Relaxed structures: P63/mmc PtSn(10-11) on Pnnm RuP2(101)

4 cells of PtSn(10-11) on 3 of RuP2(101), with [1-210] along [11-1]; the film is strained by +0.7% and −4.5% in the plane and +2.5% along its normal. The learned potential PET-MAD placed the film on the substrate, for up to three pairs of terminations. DFT then relaxed up to 6 Å on each side of the interface, with the rest of the substrate held and the rest of the film rigid, and the same atoms of each slab alone.

The interface (108 P, 32 Pt, 54 Ru and 32 Sn atoms), relaxed in r2SCAN+rVV10:
226
Lattice="5.8654 5.8914 0 -11.7309 5.8914 0 0 0 46.08" pbc="T T F"
P -6.91 3.719 6.561
P -1.045 3.719 6.561
P -9.844 5.123 6.556
P -3.979 5.123 6.556
P 1.887 5.123 6.556
P -6.91 9.611 6.561
Ru -3.201 3.01 6.966
Ru 2.664 3.01 6.966
Ru -6.132 5.83 6.964
Ru -0.266 5.83 6.964
Ru 5.599 5.83 6.964
Ru -3.201 8.901 6.966
P 0.466 2.193 7.073
P -8.33 6.647 7.071
P -2.465 6.647 7.071
P 3.4 6.647 7.071
P -5.399 8.085 7.073
P 0.466 8.085 7.073
P -2.476 3.682 8.965
P 3.39 3.682 8.965
P -5.406 5.158 8.965
P 0.46 5.158 8.965
P -2.476 9.573 8.965
P -5.406 11.049 8.965
Ru -4.691 2.941 9.391
Ru 1.174 2.941 9.391
Ru -7.622 5.899 9.39
Ru -1.756 5.899 9.39
Ru 4.109 5.899 9.39
Ru -4.691 8.832 9.391
P -1.023 2.196 9.765
P -9.817 6.642 9.764
P -3.952 6.642 9.764
P 1.914 6.642 9.764
P -6.888 8.088 9.765
P -1.023 8.088 9.765
P -3.914 3.69 11.462
P 1.951 3.69 11.462
P -6.847 5.147 11.462
P -0.981 5.147 11.462
P 4.884 5.147 11.462
P -3.914 9.581 11.462
Ru -0.261 2.946 11.87
Ru -9.059 5.891 11.87
Ru -3.194 5.891 11.87
Ru 2.672 5.891 11.87
Ru -6.126 8.837 11.87
Ru -0.261 8.837 11.87
P 0.46 0.744 12.277
P -2.473 2.201 12.277
P -5.406 6.636 12.277
P 0.46 6.636 12.277
P -8.338 8.093 12.277
P -2.473 8.093 12.277
P -5.337 3.69 13.976
P 0.529 3.69 13.976
P -8.27 5.147 13.976
P -2.404 5.147 13.976
P 3.461 5.147 13.976
P -5.337 9.581 13.976
Ru -1.684 2.946 14.384
Ru -10.482 5.891 14.384
Ru -4.616 5.891 14.384
Ru 1.249 5.891 14.384
Ru -7.549 8.837 14.384
Ru -1.684 8.837 14.384
P -0.963 0.744 14.792
P -3.896 2.201 14.792
P 1.969 2.201 14.792
P -6.829 6.636 14.792
P -0.963 6.636 14.792
P -3.896 8.093 14.792
P -6.76 3.69 16.49
P -0.894 3.69 16.49
P -9.693 5.147 16.49
P -3.827 5.147 16.49
P 2.038 5.147 16.49
P -6.76 9.581 16.49
Ru -3.107 2.946 16.898
Ru 2.759 2.946 16.898
Ru -6.039 5.891 16.898
Ru -0.174 5.891 16.898
Ru 5.692 5.891 16.898
Ru -3.107 8.837 16.898
P 0.547 2.201 17.306
P -8.252 6.636 17.306
P -2.386 6.636 17.306
P 3.479 6.636 17.306
P -5.319 8.093 17.306
P 0.547 8.093 17.306
P -2.317 3.69 19.005
P 3.548 3.69 19.005
P -5.25 5.147 19.005
P 0.615 5.147 19.005
P -2.317 9.581 19.005
P -5.25 11.039 19.005
Ru -4.529 2.946 19.412
Ru 1.336 2.946 19.412
Ru -7.462 5.891 19.412
Ru -1.597 5.891 19.412
Ru 4.269 5.891 19.412
Ru -4.529 8.837 19.412
P -0.876 2.201 19.82
P -9.674 6.636 19.82
P -3.809 6.636 19.82
P 2.057 6.636 19.82
P -6.742 8.093 19.82
P -0.876 8.093 19.82
P -3.74 3.69 21.519
P 2.125 3.69 21.519
P -6.673 5.147 21.519
P -0.807 5.147 21.519
P 5.058 5.147 21.519
P -3.74 9.581 21.519
Ru -0.087 2.946 21.927
Ru -8.885 5.891 21.927
Ru -3.02 5.891 21.927
Ru 2.846 5.891 21.927
Ru -5.952 8.837 21.927
Ru -0.087 8.837 21.927
P 0.634 0.744 22.334
P -2.299 2.201 22.334
P -5.232 6.636 22.334
P 0.634 6.636 22.334
P -8.165 8.093 22.334
P -2.299 8.093 22.334
P -5.175 3.691 24.037
P 0.699 3.688 24.016
P -2.24 5.141 24.004
P 3.625 5.14 24.027
P -8.091 5.154 24.044
P -5.163 9.594 24.029
Ru -1.522 2.958 24.426
Ru -10.284 5.881 24.439
Ru -4.455 5.886 24.438
Ru 1.422 5.886 24.426
Ru -1.513 8.844 24.421
Ru -7.366 8.847 24.454
P -0.79 0.738 24.813
P 2.164 2.205 24.844
P -0.787 6.633 24.815
P -3.739 8.106 24.842
P -3.714 2.192 24.862
P -6.656 6.641 24.912
P -6.694 3.747 26.569
P -0.876 3.772 26.588
P -9.599 5.105 26.63
P -3.776 5.066 26.58
P 2.119 5.114 26.571
P -6.617 9.571 26.625
Ru -0.031 0.068 26.841
Ru -2.996 2.885 26.936
Ru 2.858 2.959 26.899
Ru -0.069 5.913 26.871
Ru -2.979 8.77 26.928
P 0.618 2.263 27.027
Ru -5.959 5.916 27.002
P -2.287 6.595 27.045
P 0.623 8.159 27.325
P 3.62 6.527 27.369
P -5.201 8.125 27.535
P -8.183 6.564 27.567
Pt -4.341 4.364 28.781
Pt 4.417 4.654 28.803
Pt -1.242 7.52 28.855
Pt 1.529 1.618 28.952
Sn -2.967 9.246 29.72
Sn -5.83 6.128 29.863
Pt -5.583 8.77 29.891
Sn -0.075 3.231 30.119
Pt -8.425 5.953 30.092
Sn 2.843 6.212 30.138
Pt 0.21 5.843 30.248
Pt -2.694 2.964 30.301
Sn -2.497 5.632 30.334
Sn -8.267 8.665 30.447
Sn -5.38 11.472 30.447
Sn 0.535 8.524 30.601
Pt -4.046 7.341 31.641
Pt -7.033 4.336 31.724
Pt -1.16 1.376 31.838
Pt 1.771 4.356 31.851
Sn -5.71 8.924 32.939
Sn -8.659 5.989 32.97
Sn 0.099 6.012 33.035
Sn -2.807 3.054 33.054
Pt -11.293 5.686 33.249
Pt -2.548 5.724 33.237
Pt -8.353 8.643 33.239
Pt -5.479 2.808 33.334
Sn -5.216 5.51 33.413
Sn -2.298 8.414 33.442
Sn 0.695 2.482 33.509
Sn 3.634 5.423 33.533
Pt -0.977 4.139 34.78
Pt -6.843 7.085 34.78
Pt 1.955 7.085 34.78
Pt -3.91 10.03 34.78
Sn -5.529 2.835 36.079
Sn -11.394 5.78 36.079
Sn -2.596 5.78 36.079
Sn -8.462 8.726 36.079
Pt 0.6 2.561 36.273
Pt -5.266 5.507 36.273
Pt 3.533 5.507 36.273
Pt -2.333 8.453 36.273
Sn -2.081 2.302 36.525
Sn -7.947 5.248 36.525
Sn 0.852 5.248 36.525
Sn -5.014 8.194 36.525
Pt -3.728 3.966 37.866
Pt -9.594 6.912 37.866
Pt -0.795 6.912 37.866
Pt -6.661 9.857 37.866
Sn 0.515 2.672 39.128
Sn -5.35 5.617 39.128
Sn 3.448 5.617 39.128
Sn -2.418 8.563 39.128
Pt -2.066 2.307 39.235
Pt -7.931 5.253 39.235
Pt 0.867 5.253 39.235
Pt -4.999 8.198 39.235
Sn -1.865 5.044 39.574
Sn -7.73 7.989 39.574
Sn 1.068 7.989 39.574
Sn -4.798 10.935 39.574

The strained slab of P63/mmc PtSn(10-11) alone (32 Pt and 32 Sn atoms), relaxed in r2SCAN+rVV10:
64
Lattice="5.8654 5.8914 0 -11.7309 5.8914 0 0 0 24" pbc="T T F"
Pt 1.514 1.684 6.665
Pt -4.351 4.63 6.665
Pt 4.446 4.629 6.665
Pt -1.419 7.575 6.665
Sn -0.114 3.325 7.686
Sn -5.979 6.271 7.685
Sn 2.819 6.271 7.685
Sn -3.047 9.217 7.686
Pt -2.754 3.017 8.05
Pt -8.62 5.962 8.05
Pt 0.179 5.962 8.05
Pt -5.687 8.908 8.05
Sn -5.434 2.771 8.182
Sn -11.3 5.716 8.182
Sn -2.502 5.716 8.182
Sn -8.367 8.662 8.182
Pt -1.163 1.467 9.53
Pt -7.029 4.413 9.53
Pt 1.769 4.413 9.53
Pt -4.096 7.358 9.53
Sn -2.815 3.092 10.799
Sn -8.68 6.037 10.799
Sn 0.118 6.038 10.799
Sn -5.747 8.983 10.799
Pt -5.474 2.805 11.014
Pt -11.339 5.751 11.014
Pt -2.541 5.751 11.014
Pt -8.406 8.696 11.014
Sn 0.661 2.552 11.241
Sn -5.205 5.498 11.241
Sn 3.593 5.498 11.241
Sn -2.272 8.444 11.241
Pt -0.977 4.196 12.547
Pt -6.843 7.141 12.547
Pt 1.956 7.141 12.547
Pt -3.91 10.087 12.547
Sn -5.529 2.892 13.846
Sn -11.394 5.837 13.846
Sn -2.596 5.837 13.846
Sn -8.461 8.783 13.846
Pt 0.6 2.618 14.041
Pt -5.265 5.564 14.041
Pt 3.533 5.564 14.041
Pt -2.333 8.51 14.041
Sn -2.081 2.359 14.292
Sn -7.946 5.305 14.292
Sn 0.852 5.305 14.292
Sn -5.014 8.25 14.292
Pt -3.728 4.023 15.634
Pt -9.593 6.968 15.634
Pt -0.795 6.968 15.634
Pt -6.661 9.914 15.634
Sn 0.515 2.728 16.896
Sn -5.35 5.674 16.896
Sn 3.448 5.674 16.896
Sn -2.417 8.62 16.896
Pt -2.066 2.364 17.003
Pt -7.931 5.309 17.003
Pt 0.867 5.309 17.003
Pt -4.998 8.255 17.003
Sn -1.865 5.101 17.342
Sn -7.73 8.046 17.342
Sn 1.068 8.046 17.342
Sn -4.797 10.992 17.342

The interface (108 P, 32 Pt, 54 Ru and 32 Sn atoms), relaxed in r2SCAN+rVV10:
226
Lattice="5.8654 5.8914 0 -11.7309 5.8914 0 0 0 48" pbc="T T F"
P -6.91 3.719 7.225
P -1.045 3.719 7.225
P -9.844 5.123 7.22
P -3.979 5.123 7.22
P 1.887 5.123 7.22
P -6.91 9.611 7.225
Ru -3.201 3.01 7.63
Ru 2.664 3.01 7.63
Ru -6.132 5.83 7.628
Ru -0.266 5.83 7.628
Ru 5.599 5.83 7.628
Ru -3.201 8.901 7.63
P 0.466 2.193 7.737
P -8.33 6.647 7.735
P -2.465 6.647 7.735
P 3.4 6.647 7.735
P -5.399 8.085 7.737
P 0.466 8.085 7.737
P -2.476 3.682 9.629
P 3.39 3.682 9.629
P -5.406 5.158 9.629
P 0.46 5.158 9.629
P -2.476 9.573 9.629
P -5.406 11.049 9.629
Ru -4.691 2.941 10.055
Ru 1.174 2.941 10.055
Ru -7.622 5.899 10.054
Ru -1.756 5.899 10.054
Ru 4.109 5.899 10.054
Ru -4.691 8.832 10.055
P -1.023 2.196 10.429
P -9.817 6.642 10.428
P -3.952 6.642 10.428
P 1.914 6.642 10.428
P -6.888 8.088 10.429
P -1.023 8.088 10.429
P -3.914 3.69 12.126
P 1.951 3.69 12.126
P -6.847 5.147 12.126
P -0.981 5.147 12.126
P 4.884 5.147 12.126
P -3.914 9.581 12.126
Ru -0.261 2.946 12.534
Ru -9.059 5.891 12.534
Ru -3.194 5.891 12.534
Ru 2.672 5.891 12.534
Ru -6.126 8.837 12.534
Ru -0.261 8.837 12.534
P 0.46 0.744 12.941
P -2.473 2.201 12.941
P -5.406 6.636 12.941
P 0.46 6.636 12.941
P -8.338 8.093 12.941
P -2.473 8.093 12.941
P -5.337 3.69 14.64
P 0.529 3.69 14.64
P -8.27 5.147 14.64
P -2.404 5.147 14.64
P 3.461 5.147 14.64
P -5.337 9.581 14.64
Ru -1.684 2.946 15.048
Ru -10.482 5.891 15.048
Ru -4.616 5.891 15.048
Ru 1.249 5.891 15.048
Ru -7.549 8.837 15.048
Ru -1.684 8.837 15.048
P -0.963 0.744 15.456
P -3.896 2.201 15.456
P 1.969 2.201 15.456
P -6.829 6.636 15.456
P -0.963 6.636 15.456
P -3.896 8.093 15.456
P -6.76 3.69 17.154
P -0.894 3.69 17.154
P -9.693 5.147 17.154
P -3.827 5.147 17.154
P 2.038 5.147 17.154
P -6.76 9.581 17.154
Ru -3.107 2.946 17.562
Ru 2.759 2.946 17.562
Ru -6.039 5.891 17.562
Ru -0.174 5.891 17.562
Ru 5.692 5.891 17.562
Ru -3.107 8.837 17.562
P 0.547 2.201 17.97
P -8.252 6.636 17.97
P -2.386 6.636 17.97
P 3.479 6.636 17.97
P -5.319 8.093 17.97
P 0.547 8.093 17.97
P -2.317 3.69 19.669
P 3.548 3.69 19.669
P -5.25 5.147 19.669
P 0.615 5.147 19.669
P -2.317 9.581 19.669
P -5.25 11.039 19.669
Ru -4.529 2.946 20.076
Ru 1.336 2.946 20.076
Ru -7.462 5.891 20.076
Ru -1.597 5.891 20.076
Ru 4.269 5.891 20.076
Ru -4.529 8.837 20.076
P -0.876 2.201 20.484
P -9.674 6.636 20.484
P -3.809 6.636 20.484
P 2.057 6.636 20.484
P -6.742 8.093 20.484
P -0.876 8.093 20.484
P -3.74 3.69 22.183
P 2.125 3.69 22.183
P -6.673 5.147 22.183
P -0.807 5.147 22.183
P 5.058 5.147 22.183
P -3.74 9.581 22.183
Ru -0.087 2.946 22.591
Ru -8.885 5.891 22.591
Ru -3.02 5.891 22.591
Ru 2.846 5.891 22.591
Ru -5.952 8.837 22.591
Ru -0.087 8.837 22.591
P 0.634 0.744 22.998
P -2.299 2.201 22.998
P -5.232 6.636 22.998
P 0.634 6.636 22.998
P -8.165 8.093 22.998
P -2.299 8.093 22.998
P -5.17 3.697 24.694
P 0.697 3.689 24.694
P -8.102 5.144 24.691
P -2.242 5.141 24.686
P 3.634 5.144 24.694
P -5.167 9.588 24.691
Ru -1.512 2.956 25.108
Ru -10.311 5.885 25.104
Ru -4.44 5.881 25.095
Ru 1.429 5.878 25.105
Ru -7.373 8.842 25.113
Ru -1.51 8.85 25.089
P -0.789 0.753 25.505
P -3.713 2.199 25.507
P 2.145 2.193 25.492
P -6.652 6.63 25.515
P -0.786 6.634 25.476
P -3.719 8.101 25.499
P 2.131 5.101 27.231
P -6.666 3.731 27.262
P -0.819 3.735 27.266
P -9.598 5.113 27.279
P -3.749 5.107 27.294
P -6.662 9.627 27.27
Ru -0.066 0.039 27.584
Ru -2.988 2.903 27.591
Ru 2.871 2.904 27.589
Ru -5.896 5.935 27.571
Ru -0.051 5.916 27.557
Ru -2.967 8.821 27.556
P -2.259 6.638 27.793
P 0.674 8.08 27.843
P 0.666 2.253 27.938
P -8.119 6.608 27.936
P -5.183 8.11 27.933
P 3.587 6.6 28
Sn -4.824 3.193 30.144
Sn -10.665 6.003 30.059
Sn -7.797 9.09 30.062
Sn -1.42 2.693 30.233
Pt 1.248 2.834 30.153
Sn -7.289 5.543 30.194
Sn 1.406 5.511 30.156
Pt 4.153 5.916 30.152
Sn -1.85 6.123 30.204
Pt -4.679 5.826 30.295
Pt -1.738 8.847 30.307
Sn -4.325 8.461 30.377
Pt -2.92 4.244 31.735
Pt -8.806 7.157 31.689
Pt 0.017 7.211 31.75
Pt -5.94 10.129 31.689
Sn 1.249 2.962 32.916
Sn 4.152 5.931 32.921
Sn -4.624 5.906 32.99
Sn -1.69 8.861 33.001
Pt -1.41 2.68 33.287
Pt -7.283 5.63 33.262
Pt 1.511 5.615 33.26
Pt -4.364 8.578 33.253
Sn -9.955 5.348 33.43
Sn -7.03 8.298 33.434
Sn -4.062 2.413 33.456
Sn -1.133 5.356 33.464
Pt 0.174 1.117 34.726
Pt -5.703 4.065 34.747
Pt 3.103 4.071 34.732
Pt -2.776 7.012 34.739
Sn -1.466 2.772 36.046
Sn -7.331 5.718 36.046
Sn 1.467 5.718 36.046
Sn -4.398 8.663 36.046
Pt -4.13 2.492 36.253
Pt -9.995 5.438 36.253
Pt -1.197 5.438 36.253
Pt -7.063 8.383 36.253
Sn 2 2.219 36.478
Sn -3.866 5.165 36.478
Sn 4.932 5.165 36.478
Sn -0.933 8.111 36.478
Pt 0.368 3.876 37.779
Pt -5.497 6.822 37.779
Pt 3.301 6.822 37.779
Pt -2.564 9.768 37.779
Sn -4.175 2.556 39.119
Sn -10.04 5.502 39.119
Sn -1.242 5.502 39.119
Sn -7.108 8.447 39.119
Pt 1.953 2.285 39.227
Pt -3.913 5.231 39.227
Pt 4.885 5.231 39.227
Pt -0.98 8.177 39.227
Sn -0.683 1.983 39.615
Sn -6.549 4.928 39.615
Sn 2.249 4.928 39.615
Sn -3.616 7.874 39.615
Pt -2.316 3.632 40.649
Pt -8.181 6.578 40.649
Pt 0.617 6.578 40.649
Pt -5.248 9.524 40.649

The strained slab of P63/mmc PtSn(10-11) alone (32 Pt and 32 Sn atoms), relaxed in r2SCAN+rVV10:
64
Lattice="5.8654 5.8914 0 -11.7309 5.8914 0 0 0 24" pbc="T T F"
Sn -5.568 3.037 6.66
Sn -11.433 5.982 6.66
Sn -2.635 5.982 6.66
Sn -8.501 8.928 6.66
Pt 0.495 2.836 6.988
Pt -5.371 5.782 6.988
Pt 3.428 5.782 6.988
Pt -2.438 8.727 6.988
Sn -2.093 2.477 7.104
Sn -7.959 5.423 7.104
Sn 0.84 5.423 7.104
Sn -5.026 8.368 7.104
Pt -3.72 4.14 8.366
Pt -9.586 7.085 8.366
Pt -0.788 7.085 8.366
Pt -6.653 10.031 8.366
Sn 0.483 2.846 9.681
Sn -5.383 5.791 9.681
Sn 3.415 5.791 9.681
Sn -2.45 8.737 9.681
Pt -2.197 2.573 9.931
Pt -8.062 5.519 9.931
Pt 0.736 5.519 9.931
Pt -5.129 8.465 9.931
Sn -1.92 5.252 10.141
Sn -7.786 8.198 10.141
Sn 1.013 8.198 10.141
Sn -4.853 11.143 10.141
Pt -0.619 1.016 11.444
Pt -6.485 3.962 11.444
Pt 2.313 3.962 11.444
Pt -3.552 6.907 11.444
Sn -2.248 2.666 12.746
Sn -8.113 5.611 12.746
Sn 0.685 5.611 12.746
Sn -5.18 8.557 12.746
Pt -1.979 5.332 12.952
Pt -7.845 8.277 12.952
Pt 0.954 8.277 12.952
Pt -4.912 11.223 12.952
Sn 1.218 2.113 13.177
Sn -4.648 5.059 13.177
Sn 4.151 5.059 13.177
Sn -1.715 8.004 13.177
Pt -0.414 3.77 14.478
Pt -6.279 6.716 14.478
Pt 2.519 6.716 14.478
Pt -3.346 9.661 14.478
Sn -2.024 5.396 15.819
Sn -7.89 8.341 15.819
Sn 0.908 8.341 15.819
Sn -4.957 11.287 15.819
Pt 1.171 2.179 15.926
Pt -4.695 5.125 15.926
Pt 4.103 5.125 15.926
Pt -1.762 8.071 15.926
Sn -1.465 1.876 16.314
Sn -7.331 4.822 16.314
Sn 1.467 4.822 16.314
Sn -4.398 7.768 16.314
Pt -3.098 3.526 17.349
Pt -8.963 6.472 17.349
Pt -0.165 6.472 17.349
Pt -6.03 9.418 17.349
